Relaxed surfaces of Ac2TeSe (Fd-3m)

Miller indices refer to the conventional cell with roughly a = 13.0 Å. A slab's termination, or an adsorbate's site, needn't be the most stable one. Unless it was free, the lattice is the bulk crystal's, which may come from another functional.

A (100) slab with Se4 beyond the crystal's formula (32 Ac, 20 Se and 16 Te atoms), relaxed in r2SCAN+rVV10:
68
Lattice="9.1709 0 0 0 18.3419 0 0 0 28.9879" pbc="T T F"
Te 4.637 13.756 7.759
Te 9.119 13.756 7.759
Se 0.034 9.405 8.119
Se 4.552 9.405 8.119
Ac 6.878 11.27 8.075
Ac 6.878 16.242 8.075
Se 0.034 18.108 8.119
Se 4.552 18.108 8.119
Ac 2.293 11.395 8.22
Ac 2.293 16.117 8.22
Ac 0.118 0.101 11.148
Ac 4.467 0.101 11.148
Te 6.878 2.37 11.058
Te 6.878 6.801 11.058
Ac 0.118 9.07 11.148
Ac 4.467 9.07 11.148
Se 2.293 2.345 11.231
Se 2.293 6.826 11.231
Se 2.293 11.353 11.247
Se 2.293 16.16 11.247
Te 6.878 11.473 11.298
Ac 0.226 13.756 11.269
Ac 4.359 13.756 11.269
Te 6.878 16.04 11.298
Ac 0.128 4.585 11.497
Ac 4.457 4.585 11.497
Ac 2.293 11.613 14.338
Ac 2.293 15.9 14.338
Te 0 -0.001 14.494
Te 4.585 -0.001 14.494
Ac 2.293 2.453 14.483
Ac 6.878 2.453 14.505
Se 0 4.585 14.494
Se 4.585 4.585 14.494
Ac 2.293 6.718 14.483
Ac 6.878 6.718 14.505
Te 0 9.172 14.494
Te 4.585 9.172 14.494
Se 0 13.756 14.494
Se 4.585 13.756 14.494
Ac 6.878 11.613 14.65
Ac 6.878 15.9 14.65
Ac 4.714 4.585 17.491
Ac 9.043 4.585 17.491
Se 6.878 11.353 17.741
Te 2.293 11.473 17.69
Ac 4.812 13.756 17.719
Ac 8.945 13.756 17.719
Te 2.293 16.04 17.69
Se 6.878 16.16 17.741
Ac 4.704 0.101 17.84
Ac 9.053 0.101 17.84
Se 6.878 2.345 17.757
Se 6.878 6.826 17.757
Ac 4.704 9.07 17.84
Ac 9.053 9.07 17.84
Te 2.293 2.37 17.93
Te 2.293 6.801 17.93
Ac 6.878 11.395 20.768
Ac 6.878 16.117 20.768
Se 4.619 9.405 20.869
Se 9.137 9.405 20.869
Ac 2.293 11.27 20.913
Ac 2.293 16.242 20.913
Se 4.619 18.108 20.869
Se 9.137 18.108 20.869
Te 0.052 13.756 21.229
Te 4.534 13.756 21.229

A (100) slab (16 Ac, 8 Se and 8 Te atoms), relaxed in r2SCAN+rVV10:
32
Lattice="9.1709 0 0 0 9.1709 0 0 0 25.7455" pbc="T T F"
Se 0.005 0 7.782
Se 4.58 0 7.782
Te 4.594 4.585 7.763
Te 9.162 4.585 7.763
Ac 6.878 2.14 8.166
Ac 6.878 7.031 8.166
Ac 2.293 2.164 8.273
Ac 2.293 7.007 8.273
Ac 0.122 0 11.015
Ac 4.463 0 11.015
Ac 0.158 4.585 11.202
Ac 4.427 4.585 11.202
Se 2.293 2.276 11.37
Te 6.878 2.313 11.384
Se 2.293 6.895 11.37
Te 6.878 6.858 11.384
Te 0.02 0 14.362
Te 4.565 0 14.362
Se 4.603 4.585 14.376
Se 9.154 4.585 14.376
Ac 2.293 2.451 14.544
Ac 2.293 6.72 14.544
Ac 6.878 2.415 14.73
Ac 6.878 6.756 14.73
Ac 4.714 4.585 17.473
Ac 9.043 4.585 17.473
Ac 4.739 0 17.579
Ac 9.018 0 17.579
Te 2.293 2.284 17.982
Se 6.878 2.298 17.964
Te 2.293 6.887 17.982
Se 6.878 6.873 17.964

A (100) slab with SeTe beyond the crystal's formula (38 Ac, 20 Se and 20 Te atoms), relaxed in r2SCAN+rVV10:
78
Lattice="9.1709 0 0 0 18.3419 0 0 0 28.9879" pbc="T T F"
Te 4.546 9.203 7.78
Se 0.017 13.748 7.843
Te 4.544 13.73 7.75
Te 4.643 4.616 7.888
Se 0.014 9.189 7.866
Te 4.64 18.326 7.859
Se 9.067 4.686 7.988
Se 9.069 18.251 7.963
Ac 7.05 2.294 8.084
Ac 2.162 6.856 8.237
Ac 2.138 11.469 8.177
Ac 7.004 11.473 8.217
Ac 6.966 15.969 8.249
Ac 2.164 16.082 8.193
Ac 6.969 6.967 8.294
Ac 0.016 4.753 11.146
Ac 9.162 9.042 11.124
Ac 9.161 13.888 11.101
Ac 0.019 18.186 11.12
Te 2.297 2.299 11.181
Ac 4.598 13.928 11.226
Se 2.292 16.049 11.213
Ac 4.579 18.198 11.243
Te 6.892 2.295 11.294
Ac 4.582 4.736 11.276
Se 2.297 6.884 11.264
Se 6.885 6.871 11.322
Ac 4.598 9.007 11.26
Se 6.888 16.065 11.266
Te 2.318 11.467 11.366
Te 6.856 11.468 11.41
Ac 2.433 16.045 14.294
Ac 6.735 16.04 14.335
Ac 2.43 6.881 14.354
Ac 6.74 6.886 14.425
Te 0.002 -0.001 14.488
Se 4.581 0.003 14.48
Te 0 4.585 14.494
Se 4.585 4.585 14.494
Se 4.59 9.168 14.508
Te 9.169 9.172 14.5
Te 0 13.756 14.494
Se 4.585 13.756 14.494
Ac 2.431 2.285 14.563
Ac 6.741 2.29 14.634
Ac 2.436 11.473 14.653
Ac 6.738 11.468 14.694
Te 2.315 16.045 17.578
Te 6.853 16.045 17.622
Ac 4.573 0.164 17.727
Se 2.286 2.3 17.666
Se 6.874 2.287 17.724
Ac 4.589 4.435 17.712
Te 2.279 6.876 17.694
Ac 4.592 9.315 17.745
Se 2.283 11.448 17.722
Ac 9.154 4.418 17.842
Te 6.874 6.872 17.807
Se 6.878 11.464 17.774
Ac 4.573 13.585 17.762
Ac 0.009 0.129 17.864
Ac 9.152 9.327 17.867
Ac 0.01 13.625 17.887
Ac 2.202 2.204 20.694
Ac 2.205 11.544 20.739
Ac 7.009 2.315 20.751
Ac 7.007 11.431 20.795
Ac 2.167 16.039 20.77
Ac 7.033 16.044 20.811
Ac 2.121 6.877 20.904
Se 0.104 4.485 21
Se 0.102 9.262 21.025
Te 4.528 4.555 21.099
Te 4.531 9.187 21.129
Se 9.154 13.765 21.145
Se 9.157 18.323 21.122
Te 4.627 13.783 21.238
Te 4.625 18.31 21.208

A (100) slab with Ac4Se2 beyond the crystal's formula (40 Ac, 20 Se and 18 Te atoms), relaxed in r2SCAN+rVV10:
78
Lattice="9.1709 0 0 0 18.3419 0 0 0 28.9879" pbc="T T F"
Te 4.515 0.021 7.786
Te 4.513 4.573 7.812
Te 4.553 9.168 7.809
Te 4.552 13.755 7.764
Se 9.12 13.773 7.833
Se 9.129 0.006 7.865
Se 9.133 4.588 7.891
Se 9.117 9.151 7.879
Ac 2.079 2.297 8.19
Ac 2.106 11.465 8.214
Ac 6.985 11.472 8.199
Ac 2.124 16.04 8.246
Ac 6.952 6.828 8.298
Ac 6.949 16.094 8.256
Ac 2.128 6.885 8.358
Ac 6.937 2.293 8.511
Ac 9.077 4.639 11.143
Ac 0.006 9.048 11.13
Ac 9.169 13.872 11.084
Ac 9.073 18.296 11.11
Ac 4.548 13.932 11.224
Ac 4.656 18.257 11.247
Ac 4.647 4.667 11.276
Se 6.869 6.923 11.318
Ac 4.535 8.999 11.272
Se 6.881 16.01 11.274
Se 2.256 16.141 11.256
Te 2.301 2.29 11.368
Se 2.263 6.782 11.411
Te 2.304 11.47 11.4
Te 6.824 11.46 11.387
Ac 2.444 16.065 14.324
Ac 6.739 16.07 14.32
Ac 6.727 6.858 14.369
Te 0.012 0.015 14.484
Se 4.589 0.014 14.487
Ac 6.743 2.308 14.463
Te 0 4.585 14.494
Se 4.585 4.585 14.494
Ac 2.427 6.863 14.525
Se 4.582 9.157 14.501
Te 9.159 9.156 14.504
Te 0 13.756 14.494
Se 4.585 13.756 14.494
Ac 2.444 2.313 14.619
Ac 2.432 11.443 14.668
Ac 6.727 11.448 14.664
Se 6.908 2.389 17.577
Te 6.87 6.881 17.62
Te 6.867 16.043 17.587
Te 2.347 16.053 17.601
Ac 4.636 0.172 17.716
Se 2.302 2.248 17.67
Ac 4.524 4.504 17.712
Ac 4.515 9.256 17.741
Se 6.915 11.372 17.732
Se 2.29 11.503 17.714
Ac 0.094 4.532 17.845
Ac 4.623 13.581 17.764
Ac 9.165 0.123 17.857
Ac 0.098 9.217 17.878
Ac 0.002 13.641 17.903
Ac 2.234 6.878 20.477
Ac 7.043 2.286 20.63
Ac 2.219 2.343 20.69
Ac 2.222 11.419 20.732
Ac 7.047 11.473 20.742
Ac 7.092 6.874 20.798
Ac 2.186 16.041 20.788
Ac 7.065 16.048 20.773
Se 0.054 0.02 21.109
Se 0.038 4.583 21.097
Se 0.042 9.165 21.123
Te 4.618 0.003 21.179
Te 4.658 4.598 21.176
Te 4.656 9.15 21.202
Se 0.051 13.74 21.155
Te 4.619 13.758 21.224

A (100) slab with SeTe beyond the crystal's formula (14 Ac, 8 Se and 8 Te atoms), relaxed in r2SCAN+rVV10:
30
Lattice="9.1709 0 0 0 9.1709 0 0 0 25.7455" pbc="T T F"
Te 6.892 2.293 7.871
Te 6.894 6.899 7.922
Se 2.225 2.381 8.002
Se 2.216 6.807 8.02
Ac 0.183 0.007 8.088
Ac 4.462 4.599 8.225
Ac 0.068 4.591 8.306
Te 4.585 9.16 11.133
Ac 2.325 2.437 11.17
Ac 2.325 6.718 11.223
Ac 6.88 2.396 11.272
Se 4.63 4.58 11.257
Se 9.167 4.582 11.326
Ac 6.88 6.766 11.332
Te 0.035 9.161 11.268
Se 6.882 2.297 14.419
Ac 4.697 4.584 14.413
Te 2.303 2.257 14.478
Ac 9.068 4.583 14.473
Se 6.883 6.833 14.489
Ac 4.745 9.139 14.523
Te 2.303 6.878 14.612
Ac 9.026 9.139 14.575
Ac 6.872 2.225 17.439
Ac 6.865 7.002 17.521
Se 4.657 0.077 17.725
Se 9.082 0.067 17.743
Ac 2.286 2.109 17.657
Te 4.565 4.57 17.823
Te 0 4.571 17.874

A (100) slab with Ac4Se2 beyond the crystal's formula (40 Ac, 20 Se and 18 Te atoms), relaxed in r2SCAN+rVV10:
78
Lattice="9.1709 0 0 0 18.3419 0 0 0 28.9879" pbc="T T F"
Te 4.585 9.192 7.717
Te 4.585 13.777 7.748
Te 4.585 0.06 7.784
Se 0 4.623 7.791
Se 0 13.788 7.832
Se 0 0.066 7.886
Se 0 9.148 7.855
Ac 2.169 2.374 8.188
Ac 7.002 2.374 8.188
Ac 2.206 6.859 8.243
Ac 6.965 6.859 8.243
Ac 2.152 11.47 8.171
Ac 7.019 11.47 8.171
Ac 2.173 16.089 8.248
Ac 6.998 16.089 8.248
Ac 0 4.691 11.064
Ac 4.585 4.755 11.147
Ac 0 9.083 11.079
Ac 0 13.87 11.083
Ac 0 18.252 11.103
Ac 4.585 9.001 11.185
Ac 4.585 13.935 11.22
Ac 4.585 18.196 11.244
Se 2.249 6.894 11.276
Se 6.922 6.894 11.276
Se 2.263 16.064 11.276
Se 6.908 16.064 11.276
Te 2.32 2.288 11.379
Te 6.851 2.288 11.379
Te 2.33 11.473 11.363
Te 6.841 11.473 11.363
Ac 2.439 6.874 14.339
Ac 6.732 6.874 14.339
Ac 2.443 16.05 14.344
Ac 6.728 16.05 14.344
Se 4.585 0.002 14.518
Te 0 4.585 14.494
Se 4.585 4.585 14.494
Te 0 9.178 14.481
Se 4.585 9.169 14.47
Te 0 13.756 14.494
Se 4.585 13.756 14.494
Te 0 18.335 14.507
Ac 2.439 2.297 14.649
Ac 6.732 2.297 14.649
Ac 2.443 11.462 14.644
Ac 6.728 11.462 14.644
Te 2.32 6.883 17.609
Te 6.851 6.883 17.609
Te 2.33 16.04 17.625
Te 6.841 16.04 17.625
Se 2.249 2.276 17.711
Se 6.922 2.276 17.711
Ac 4.585 9.317 17.744
Se 2.263 11.448 17.712
Se 6.908 11.448 17.712
Ac 4.585 0.17 17.803
Ac 4.585 4.416 17.841
Ac 4.585 13.578 17.768
Ac 0 0.088 17.909
Ac 0 4.48 17.924
Ac 0 9.26 17.885
Ac 0 13.643 17.905
Ac 2.206 2.312 20.744
Ac 6.965 2.312 20.744
Ac 2.173 11.424 20.739
Ac 6.998 11.424 20.739
Ac 2.169 6.797 20.799
Ac 7.002 6.797 20.799
Ac 2.152 16.043 20.817
Ac 7.019 16.043 20.817
Se 0 0.023 21.133
Se 0 9.105 21.101
Se 0 4.547 21.197
Te 4.585 9.111 21.204
Se 0 13.725 21.156
Te 4.585 13.736 21.24
Te 4.585 18.321 21.271

A (100) slab with SeTe beyond the crystal's formula (38 Ac, 20 Se and 20 Te atoms), relaxed in r2SCAN+rVV10:
78
Lattice="9.1709 0 0 0 18.3419 0 0 0 28.9879" pbc="T T F"
Te 4.585 9.155 7.63
Te 4.585 0.004 7.685
Te 4.585 13.749 7.747
Se 0 4.59 7.803
Te 4.585 4.583 7.78
Se 0 18.319 7.795
Se 0 9.178 7.932
Se 0 13.724 7.863
Ac 2.14 2.3 8.166
Ac 7.031 2.3 8.166
Ac 2.186 11.449 8.168
Ac 6.985 11.449 8.168
Ac 2.169 16.035 8.246
Ac 7.002 16.035 8.246
Ac 2.161 6.868 8.258
Ac 7.01 6.868 8.258
Ac 0 18.222 11.049
Ac 0 4.651 11.055
Ac 0 13.826 11.101
Ac 4.585 18.145 11.144
Ac 4.585 4.719 11.213
Ac 0 9.02 11.15
Ac 4.585 13.883 11.219
Se 2.308 6.88 11.277
Se 6.863 6.88 11.277
Te 2.372 11.375 11.34
Te 6.799 11.375 11.34
Se 2.265 16.023 11.284
Se 6.906 16.023 11.284
Te 2.33 2.268 11.361
Te 6.841 2.268 11.361
Ac 2.43 6.887 14.349
Ac 6.741 6.887 14.349
Se 4.585 0.01 14.363
Ac 2.444 16.049 14.358
Ac 6.727 16.049 14.358
Te 0 4.585 14.494
Se 4.585 4.585 14.494
Te 0 9.179 14.534
Te 0 13.756 14.494
Se 4.585 13.756 14.494
Te 0 18.334 14.454
Ac 2.43 2.284 14.639
Ac 6.741 2.284 14.639
Se 4.585 9.161 14.625
Ac 2.444 11.463 14.63
Ac 6.727 11.463 14.63
Te 2.33 6.903 17.627
Te 6.841 6.903 17.627
Te 2.372 16.138 17.648
Te 6.799 16.138 17.648
Se 2.308 2.291 17.71
Se 6.863 2.291 17.71
Se 2.265 11.49 17.704
Se 6.906 11.49 17.704
Ac 0 0.151 17.838
Ac 4.585 4.452 17.775
Ac 4.585 9.368 17.844
Ac 4.585 13.63 17.769
Ac 0 4.52 17.932
Ac 0 9.291 17.939
Ac 0 13.687 17.887
Ac 2.161 2.303 20.73
Ac 7.01 2.303 20.73
Ac 2.169 11.478 20.742
Ac 7.002 11.478 20.742
Ac 2.14 6.871 20.822
Ac 7.031 6.871 20.822
Ac 2.186 16.063 20.82
Ac 6.985 16.063 20.82
Se 0 13.788 21.125
Se 0 18.335 21.056
Se 0 4.581 21.185
Te 4.585 4.588 21.208
Se 0 9.194 21.192
Te 4.585 13.764 21.241
Te 4.585 9.167 21.303
Te 4.585 0.016 21.358

A (100) slab with Ac2Se4 beyond the crystal's formula (34 Ac, 20 Se and 16 Te atoms), relaxed in r2SCAN+rVV10:
70
Lattice="9.1709 0 0 0 18.3419 0 0 0 28.9879" pbc="T T F"
Te 4.642 13.543 7.75
Te 9.115 13.543 7.75
Ac 6.878 16.044 7.948
Se 0.034 17.915 7.966
Se 4.552 17.915 7.966
Se 0.019 9.112 8.109
Se 4.567 9.112 8.109
Ac 2.293 15.911 8.138
Ac 6.878 11.111 8.228
Ac 2.293 11.27 8.441
Ac 2.293 7.185 8.471
Ac 0.113 0.055 10.968
Ac 4.472 0.055 10.968
Te 6.878 2.373 10.959
Se 2.293 2.253 11.191
Te 6.878 6.829 11.165
Te 6.878 15.999 11.168
Se 2.293 16.111 11.162
Ac 0.138 9.144 11.303
Ac 4.447 9.144 11.303
Ac 0.217 13.706 11.253
Ac 4.369 13.706 11.253
Ac 0.191 4.565 11.392
Ac 4.394 4.565 11.392
Te 6.878 11.474 11.41
Se 2.293 6.898 11.48
Se 2.293 11.397 11.457
Ac 2.293 15.899 14.267
Te 4.591 18.336 14.323
Te 9.166 18.336 14.323
Ac 6.878 2.44 14.433
Ac 2.293 2.451 14.414
Se 0 4.585 14.494
Se 4.585 4.585 14.494
Ac 2.293 11.63 14.483
Se 0 13.756 14.494
Se 4.585 13.756 14.494
Ac 6.878 15.883 14.505
Ac 2.293 6.731 14.555
Ac 6.878 6.72 14.574
Te 0.005 9.177 14.665
Te 4.58 9.177 14.665
Ac 6.878 11.614 14.721
Se 6.878 2.273 17.508
Se 6.878 16.116 17.531
Ac 4.777 4.606 17.596
Ac 8.979 4.606 17.596
Te 2.293 16.039 17.578
Ac 4.724 0.027 17.685
Ac 9.033 0.027 17.685
Ac 4.802 13.807 17.735
Ac 8.954 13.807 17.735
Te 2.293 2.342 17.823
Se 6.878 6.918 17.797
Se 6.878 11.402 17.826
Te 2.293 11.514 17.819
Te 2.293 6.798 18.029
Ac 4.699 9.116 18.019
Ac 9.058 9.116 18.019
Ac 6.878 1.986 20.517
Ac 6.878 16.243 20.547
Ac 6.878 11.602 20.85
Ac 2.293 16.402 20.76
Se 4.604 0.059 20.879
Se 9.152 0.059 20.879
Se 4.619 9.598 21.022
Se 9.137 9.598 21.022
Ac 2.293 11.468 21.04
Te 0.056 13.969 21.237
Te 4.529 13.969 21.237

A (100) slab with Ac4Se2 beyond the crystal's formula (16 Ac, 8 Se and 6 Te atoms), relaxed in r2SCAN+rVV10:
30
Lattice="9.1709 0 0 0 9.1709 0 0 0 25.7455" pbc="T T F"
Te 6.831 2.274 7.823
Te 6.836 6.874 7.824
Se 2.26 6.855 7.917
Se 2.265 2.293 8.019
Ac 4.382 9.163 8.194
Ac 4.421 4.568 8.305
Ac 0.086 4.567 8.359
Ac 0.084 9.17 8.564
Ac 2.248 6.794 11.14
Ac 2.22 2.317 11.283
Ac 6.965 2.362 11.273
Se 4.593 4.556 11.314
Ac 6.946 6.769 11.283
Te 4.625 9.154 11.347
Se 0.017 4.578 11.386
Se 6.885 2.276 14.359
Te 2.31 6.838 14.399
Se 6.908 6.871 14.432
Ac 9.146 0.073 14.462
Ac 4.695 4.517 14.462
Ac 9.102 4.499 14.473
Ac 4.67 0.045 14.605
Ac 2.294 2.209 17.181
Ac 6.897 2.206 17.387
Ac 6.896 7.043 17.441
Ac 2.3 7.082 17.552
Se 0 0.028 17.727
Se 4.608 0.032 17.829
Te 0.019 4.633 17.923
Te 4.59 4.628 17.922
